Relaxed structures from a DFT study of atomic H adsorbed on Ru(0001) precovered with 1.3 PhEt per nm²

They can include metastable forms and reference structures, such as a clean host or a free molecule. Learned potentials proposed many of the starting structures, and made any amorphous part.

A slab (C16H21Ru100), relaxed in rev-vdW-DF2 with the first 50 atoms held:
137
Lattice="13.5531 0 0 -6.7765 11.7373 0 0 0 25" pbc="T T F"
Ru 0 1.565 6
Ru 2.711 1.565 6
Ru 5.421 1.565 6
Ru 8.132 1.565 6
Ru 10.842 1.565 6
Ru -1.355 3.912 6
Ru 1.355 3.912 6
Ru 4.066 3.912 6
Ru 6.777 3.912 6
Ru 9.487 3.912 6
Ru -2.711 6.26 6
Ru 0 6.26 6
Ru 2.711 6.26 6
Ru 5.421 6.26 6
Ru 8.132 6.26 6
Ru -4.066 8.607 6
Ru -1.355 8.607 6
Ru 1.355 8.607 6
Ru 4.066 8.607 6
Ru 6.776 8.607 6
Ru -5.421 10.955 6
Ru -2.711 10.955 6
Ru 0 10.955 6
Ru 2.711 10.955 6
Ru 5.421 10.955 6
Ru 1.355 0.782 8.138
Ru 4.066 0.782 8.138
Ru 6.777 0.782 8.138
Ru 9.487 0.782 8.138
Ru 12.198 0.782 8.138
Ru 0 3.13 8.138
Ru 2.711 3.13 8.138
Ru 5.421 3.13 8.138
Ru 8.132 3.13 8.138
Ru 10.843 3.13 8.138
Ru -1.355 5.477 8.138
Ru 1.355 5.477 8.138
Ru 4.066 5.477 8.138
Ru 6.777 5.477 8.138
Ru 9.487 5.477 8.138
Ru -2.711 7.825 8.138
Ru 0 7.825 8.138
Ru 2.711 7.825 8.138
Ru 5.421 7.825 8.138
Ru 8.132 7.825 8.138
Ru -4.066 10.172 8.138
Ru -1.355 10.172 8.138
Ru 1.355 10.172 8.138
Ru 4.066 10.172 8.138
Ru 6.777 10.172 8.138
Ru 9.484 3.911 10.247
Ru -5.42 10.959 10.245
Ru 0.004 1.563 10.269
Ru 2.711 1.559 10.278
Ru 5.421 1.565 10.277
Ru 8.136 1.567 10.281
Ru 10.838 1.567 10.287
Ru -1.348 3.916 10.274
Ru 1.358 3.907 10.263
Ru 4.07 3.913 10.28
Ru 6.784 3.91 10.28
Ru -2.703 6.256 10.274
Ru 0.006 6.261 10.287
Ru 2.711 6.262 10.276
Ru 5.419 6.259 10.284
Ru 8.131 6.254 10.289
Ru -4.064 8.602 10.258
Ru -1.36 8.611 10.261
Ru 1.358 8.606 10.277
Ru 4.068 8.607 10.256
Ru 6.782 8.606 10.273
Ru -0.001 10.948 10.277
Ru -2.714 10.957 10.275
Ru 2.709 10.953 10.281
Ru 5.425 10.959 10.279
Ru 6.744 0.749 12.332
Ru 9.495 0.728 12.345
Ru 4.099 0.801 12.34
Ru 12.182 0.776 12.344
Ru 5.385 3.127 12.333
Ru 0.022 3.159 12.325
Ru 2.719 3.17 12.332
Ru -1.315 5.496 12.344
Ru 4.082 5.473 12.338
Ru -2.674 7.836 12.318
Ru 5.402 7.798 12.325
Ru 8.128 7.819 12.33
Ru -1.327 10.154 12.328
Ru 1.354 10.176 12.339
Ru 4.026 10.164 12.325
Ru 1.372 0.834 12.436
Ru 8.094 3.086 12.438
Ru 10.868 3.12 12.364
Ru 1.355 5.463 12.357
Ru 6.732 5.511 12.358
Ru 9.495 5.511 12.362
Ru -0.023 7.838 12.36
Ru 2.734 7.833 12.362
Ru -4.04 10.155 12.369
Ru 6.746 10.153 12.364
H 1.36 7.049 13.413
C 8.162 4.675 14.4
C -6.755 11.704 14.401
C 2.475 0.103 14.474
C 9.27 2.485 14.475
C 10.577 3.124 14.505
C 10.64 4.56 14.475
C 9.44 5.353 14.499
C -5.415 9.619 14.481
C 6.85 10.259 14.505
C -4.201 10.39 14.508
C 1.21 0.789 14.584
C 8.045 3.238 14.588
H 12.613 0.433 14.682
H 6.769 0.662 14.667
H 2.855 3.127 14.688
H 7.271 5.268 14.674
H 3.379 0.659 14.761
H 9.242 1.424 14.763
H 0.314 2.73 14.822
H -1.972 5.043 14.773
H 8.187 8.563 14.781
H 5.919 3.093 14.865
H 9.479 6.356 14.931
H 5.993 9.724 14.921
H -3.301 9.948 14.944
H 11.405 2.574 14.959
C 1.045 2.085 15.362
C 6.843 2.742 15.376
C 6.763 1.243 15.616
C 2.313 2.881 15.627
H 5.826 0.984 16.131
H 2.076 3.84 16.108
H 7.601 0.872 16.225
H 0.569 1.835 16.331
H 3.016 2.333 16.273
H 6.854 3.259 16.355

A slab (C16H21Ru100), relaxed in rev-vdW-DF2 with the first 50 atoms held:
137
Lattice="13.5531 0 0 -6.7765 11.7373 0 0 0 25" pbc="T T F"
Ru 0 1.565 6
Ru 2.711 1.565 6
Ru 5.421 1.565 6
Ru 8.132 1.565 6
Ru 10.842 1.565 6
Ru -1.355 3.912 6
Ru 1.355 3.912 6
Ru 4.066 3.912 6
Ru 6.777 3.912 6
Ru 9.487 3.912 6
Ru -2.711 6.26 6
Ru 0 6.26 6
Ru 2.711 6.26 6
Ru 5.421 6.26 6
Ru 8.132 6.26 6
Ru -4.066 8.607 6
Ru -1.355 8.607 6
Ru 1.355 8.607 6
Ru 4.066 8.607 6
Ru 6.776 8.607 6
Ru -5.421 10.955 6
Ru -2.711 10.955 6
Ru 0 10.955 6
Ru 2.711 10.955 6
Ru 5.421 10.955 6
Ru 1.355 0.782 8.138
Ru 4.066 0.782 8.138
Ru 6.777 0.782 8.138
Ru 9.487 0.782 8.138
Ru 12.198 0.782 8.138
Ru 0 3.13 8.138
Ru 2.711 3.13 8.138
Ru 5.421 3.13 8.138
Ru 8.132 3.13 8.138
Ru 10.843 3.13 8.138
Ru -1.355 5.477 8.138
Ru 1.355 5.477 8.138
Ru 4.066 5.477 8.138
Ru 6.777 5.477 8.138
Ru 9.487 5.477 8.138
Ru -2.711 7.825 8.138
Ru 0 7.825 8.138
Ru 2.711 7.825 8.138
Ru 5.421 7.825 8.138
Ru 8.132 7.825 8.138
Ru -4.066 10.172 8.138
Ru -1.355 10.172 8.138
Ru 1.355 10.172 8.138
Ru 4.066 10.172 8.138
Ru 6.777 10.172 8.138
Ru 2.708 1.566 10.243
Ru 8.131 6.261 10.244
Ru 0.005 1.567 10.277
Ru 5.422 1.569 10.274
Ru 8.134 1.564 10.286
Ru 10.844 1.562 10.282
Ru -1.357 3.913 10.274
Ru 1.355 3.904 10.27
Ru 4.069 3.914 10.26
Ru 6.785 3.912 10.289
Ru 9.482 3.913 10.278
Ru -2.714 6.263 10.277
Ru 0.002 6.26 10.284
Ru 2.709 6.259 10.27
Ru 5.418 6.265 10.274
Ru -4.063 8.603 10.29
Ru -1.357 8.608 10.281
Ru 1.355 8.609 10.276
Ru 4.064 8.611 10.277
Ru 6.77 8.608 10.28
Ru -5.42 10.958 10.267
Ru -2.714 10.955 10.277
Ru 0.002 10.955 10.263
Ru 2.708 10.953 10.271
Ru 5.419 10.957 10.267
Ru 6.812 0.772 12.33
Ru 9.491 0.781 12.342
Ru 12.161 0.767 12.332
Ru 5.435 3.125 12.334
Ru 10.873 3.094 12.33
Ru -0.044 3.151 12.346
Ru -1.317 5.459 12.329
Ru 1.354 5.492 12.349
Ru 4.049 5.496 12.321
Ru 5.372 7.849 12.345
Ru -1.326 10.149 12.327
Ru -4.054 10.167 12.341
Ru 1.353 10.184 12.34
Ru 4.064 10.175 12.336
Ru 6.735 10.178 12.322
Ru 1.315 0.76 12.409
Ru 4.1 0.765 12.367
Ru 8.133 3.075 12.357
Ru 2.717 3.161 12.366
Ru 6.747 5.465 12.365
Ru 9.533 5.452 12.407
Ru -0.016 7.828 12.361
Ru 2.73 7.824 12.359
Ru -2.667 7.852 12.354
Ru 8.128 7.856 12.369
H 1.35 7.046 13.436
C 2.664 0.071 14.424
C 1.421 2.2 14.438
C 8.227 4.777 14.428
C 9.459 6.909 14.434
C 1.389 0.756 14.546
C 3.924 0.78 14.513
C 3.903 2.218 14.473
C 2.66 2.949 14.506
C 6.963 5.483 14.508
C 9.497 5.466 14.549
C 6.977 6.921 14.478
C 8.217 7.652 14.511
H 0.501 2.735 14.725
H 8.22 3.71 14.71
H -3.173 7.447 14.718
H -4.094 10.744 14.713
H 4.82 2.745 14.771
H 6.061 7.45 14.774
H 4.793 0.267 14.931
H 2.642 3.95 14.943
H 6.103 4.974 14.948
H 6.936 10.777 14.95
H 12.855 0.579 15.02
H 10.707 3.745 14.974
H -1.962 5.279 14.983
H 8.228 8.648 14.96
C 0.258 0.09 15.294
C 10.636 4.806 15.289
C 0.457 0.133 16.815
C 10.469 4.893 16.811
H 9.541 4.397 17.134
H -3.126 5.941 17.144
H -5.39 11.358 17.108
H 0.518 1.171 17.173
H -2.242 4.407 17.324
H 6.395 11.38 17.331

A slab (C16H21Ru100), relaxed in rev-vdW-DF2 with the first 50 atoms held:
137
Lattice="13.5531 0 0 -6.7765 11.7373 0 0 0 25" pbc="T T F"
Ru 0 1.565 6
Ru 2.711 1.565 6
Ru 5.421 1.565 6
Ru 8.132 1.565 6
Ru 10.842 1.565 6
Ru -1.355 3.912 6
Ru 1.355 3.912 6
Ru 4.066 3.912 6
Ru 6.777 3.912 6
Ru 9.487 3.912 6
Ru -2.711 6.26 6
Ru 0 6.26 6
Ru 2.711 6.26 6
Ru 5.421 6.26 6
Ru 8.132 6.26 6
Ru -4.066 8.607 6
Ru -1.355 8.607 6
Ru 1.355 8.607 6
Ru 4.066 8.607 6
Ru 6.776 8.607 6
Ru -5.421 10.955 6
Ru -2.711 10.955 6
Ru 0 10.955 6
Ru 2.711 10.955 6
Ru 5.421 10.955 6
Ru 1.355 0.782 8.138
Ru 4.066 0.782 8.138
Ru 6.777 0.782 8.138
Ru 9.487 0.782 8.138
Ru 12.198 0.782 8.138
Ru 0 3.13 8.138
Ru 2.711 3.13 8.138
Ru 5.421 3.13 8.138
Ru 8.132 3.13 8.138
Ru 10.843 3.13 8.138
Ru -1.355 5.477 8.138
Ru 1.355 5.477 8.138
Ru 4.066 5.477 8.138
Ru 6.777 5.477 8.138
Ru 9.487 5.477 8.138
Ru -2.711 7.825 8.138
Ru 0 7.825 8.138
Ru 2.711 7.825 8.138
Ru 5.421 7.825 8.138
Ru 8.132 7.825 8.138
Ru -4.066 10.172 8.138
Ru -1.355 10.172 8.138
Ru 1.355 10.172 8.138
Ru 4.066 10.172 8.138
Ru 6.777 10.172 8.138
Ru 8.128 6.257 10.247
Ru 1.354 8.61 10.246
Ru 0.002 1.562 10.27
Ru 2.708 1.564 10.273
Ru 5.422 1.571 10.283
Ru 8.132 1.565 10.273
Ru 10.844 1.565 10.277
Ru -1.357 3.913 10.266
Ru 1.355 3.908 10.278
Ru 4.068 3.911 10.266
Ru 6.781 3.919 10.279
Ru 9.482 3.913 10.273
Ru -2.711 6.261 10.262
Ru 0.005 6.255 10.277
Ru 2.703 6.256 10.271
Ru 5.422 6.261 10.266
Ru -4.062 8.606 10.271
Ru -1.351 8.61 10.289
Ru 4.062 8.61 10.29
Ru 6.775 8.601 10.278
Ru -5.423 10.957 10.26
Ru -2.712 10.957 10.282
Ru 0 10.952 10.276
Ru 2.712 10.953 10.277
Ru 5.421 10.954 10.283
Ru 6.758 0.825 12.327
Ru 9.505 0.831 12.329
Ru 12.202 0.783 12.338
Ru -0.018 3.141 12.336
Ru 5.406 3.113 12.333
Ru 10.881 3.103 12.328
Ru -1.346 5.444 12.32
Ru 1.355 5.416 12.34
Ru 4.051 5.437 12.321
Ru -2.708 7.838 12.332
Ru 5.418 7.836 12.334
Ru -4.061 10.193 12.327
Ru 6.769 10.198 12.326
Ru 1.334 0.764 12.369
Ru 4.091 0.767 12.368
Ru 2.71 3.149 12.363
Ru 8.145 3.086 12.351
Ru 6.724 5.47 12.435
Ru 9.519 5.455 12.368
Ru -0.025 7.804 12.367
Ru 2.728 7.809 12.366
Ru 8.137 7.85 12.37
Ru -1.407 10.198 12.352
Ru 1.364 10.227 12.414
Ru 4.11 10.197 12.351
H 2.701 1.573 13.405
C 8.208 4.755 14.398
C 0.069 9.408 14.423
C 2.527 9.523 14.438
C 9.408 5.557 14.505
C 6.799 6.769 14.483
C 9.274 6.993 14.48
C 1.395 7.311 14.486
C 7.98 7.616 14.516
C 0.111 7.962 14.51
C 2.613 8.075 14.505
C 6.881 5.33 14.579
H 4.026 5.394 14.645
C 1.265 10.217 14.554
H 8.309 3.689 14.671
H -0.883 9.895 14.698
H 3.429 10.087 14.726
H 1.441 6.256 14.788
H 5.858 7.246 14.789
H -3.412 7.598 14.777
H 7.085 0.369 14.916
H 5.764 3.516 14.86
H 10.309 5.11 14.93
H -0.739 7.433 14.949
H 7.886 8.619 14.939
H 8.853 0.412 15.012
H 3.503 7.635 14.956
C 1.192 11.539 15.279
C 5.884 4.498 15.368
C 4.518 5.118 15.606
H 3.846 4.4 16.096
H 4.577 6.021 16.233
H 6.344 4.268 16.35
C 1.108 11.363 16.801
H 0.215 10.787 17.084
H 1.992 10.83 17.183
H 7.832 0.603 17.304

A slab (C16H21Ru100), relaxed in rev-vdW-DF2 with the first 50 atoms held:
137
Lattice="13.5531 0 0 -6.7765 11.7373 0 0 0 25" pbc="T T F"
Ru 0 1.565 6
Ru 2.711 1.565 6
Ru 5.421 1.565 6
Ru 8.132 1.565 6
Ru 10.842 1.565 6
Ru -1.355 3.912 6
Ru 1.355 3.912 6
Ru 4.066 3.912 6
Ru 6.777 3.912 6
Ru 9.487 3.912 6
Ru -2.711 6.26 6
Ru 0 6.26 6
Ru 2.711 6.26 6
Ru 5.421 6.26 6
Ru 8.132 6.26 6
Ru -4.066 8.607 6
Ru -1.355 8.607 6
Ru 1.355 8.607 6
Ru 4.066 8.607 6
Ru 6.776 8.607 6
Ru -5.421 10.955 6
Ru -2.711 10.955 6
Ru 0 10.955 6
Ru 2.711 10.955 6
Ru 5.421 10.955 6
Ru 1.355 0.782 8.138
Ru 4.066 0.782 8.138
Ru 6.777 0.782 8.138
Ru 9.487 0.782 8.138
Ru 12.198 0.782 8.138
Ru 0 3.13 8.138
Ru 2.711 3.13 8.138
Ru 5.421 3.13 8.138
Ru 8.132 3.13 8.138
Ru 10.843 3.13 8.138
Ru -1.355 5.477 8.138
Ru 1.355 5.477 8.138
Ru 4.066 5.477 8.138
Ru 6.777 5.477 8.138
Ru 9.487 5.477 8.138
Ru -2.711 7.825 8.138
Ru 0 7.825 8.138
Ru 2.711 7.825 8.138
Ru 5.421 7.825 8.138
Ru 8.132 7.825 8.138
Ru -4.066 10.172 8.138
Ru -1.355 10.172 8.138
Ru 1.355 10.172 8.138
Ru 4.066 10.172 8.138
Ru 6.777 10.172 8.138
Ru -0.001 6.258 10.241
Ru 6.776 8.607 10.244
Ru 0.002 1.565 10.275
Ru 2.713 1.565 10.281
Ru 5.422 1.563 10.273
Ru 8.126 1.565 10.269
Ru 10.843 1.568 10.282
Ru -1.351 3.916 10.271
Ru 1.351 3.912 10.277
Ru 4.064 3.913 10.266
Ru 6.778 3.907 10.284
Ru 9.487 3.913 10.264
Ru -2.709 6.261 10.263
Ru 2.715 6.261 10.262
Ru 5.426 6.252 10.277
Ru 8.128 6.255 10.276
Ru -4.068 8.611 10.288
Ru -1.357 8.603 10.278
Ru 1.358 8.603 10.273
Ru 4.069 8.61 10.292
Ru -5.418 10.95 10.278
Ru -2.71 10.956 10.285
Ru -0.002 10.956 10.262
Ru 2.708 10.955 10.285
Ru 5.423 10.951 10.275
Ru 1.366 0.827 12.329
Ru 4.065 0.786 12.342
Ru 6.779 0.777 12.337
Ru 0.015 3.095 12.345
Ru 2.745 3.108 12.333
Ru 5.413 3.132 12.34
Ru 8.121 3.136 12.335
Ru 4.074 5.436 12.321
Ru 6.778 5.421 12.35
Ru 9.478 5.437 12.319
Ru -2.708 7.835 12.34
Ru 2.713 7.836 12.336
Ru -1.363 10.206 12.329
Ru 1.366 10.205 12.326
Ru 9.47 0.77 12.364
Ru 12.193 0.812 12.352
Ru 10.81 3.123 12.352
Ru -1.392 5.449 12.4
Ru 1.387 5.461 12.369
Ru 5.399 7.8 12.368
Ru 8.159 7.803 12.366
Ru 0.003 7.859 12.37
Ru -4.014 10.194 12.357
Ru 4.018 10.182 12.35
Ru 6.779 10.221 12.403
H 10.823 1.573 13.445
C -0.093 4.835 14.442
C -1.293 6.989 14.418
C 5.558 9.422 14.438
C 8.021 9.401 14.424
C -1.354 5.541 14.54
C 1.18 5.521 14.511
C 1.185 6.963 14.474
C 6.772 7.256 14.475
C -0.043 7.712 14.514
C 5.526 7.975 14.511
C 8.032 7.954 14.506
C 6.796 10.165 14.547
H -0.1 3.772 14.732
H -2.201 7.546 14.708
H -4.601 9.921 14.708
H 4.636 9.956 14.724
H 6.763 6.198 14.771
H 2.105 7.484 14.771
H 2.035 4.996 14.943
H 4.651 7.489 14.949
H -0.042 8.721 14.933
H 0.929 0.322 14.99
H 12.712 0.342 15.002
H 10.988 3.841 15.043
H 10.098 5.36 14.954
H 8.896 7.458 14.955
C -2.499 4.915 15.301
C 6.815 11.476 15.3
C -2.356 5.088 16.819
C 6.822 11.269 16.82
H -2.321 6.152 17.096
H -5.846 10.697 17.137
H 5.927 10.718 17.147
H -1.429 4.616 17.181
H 0.06 0.498 17.345
H 10.351 4.624 17.346
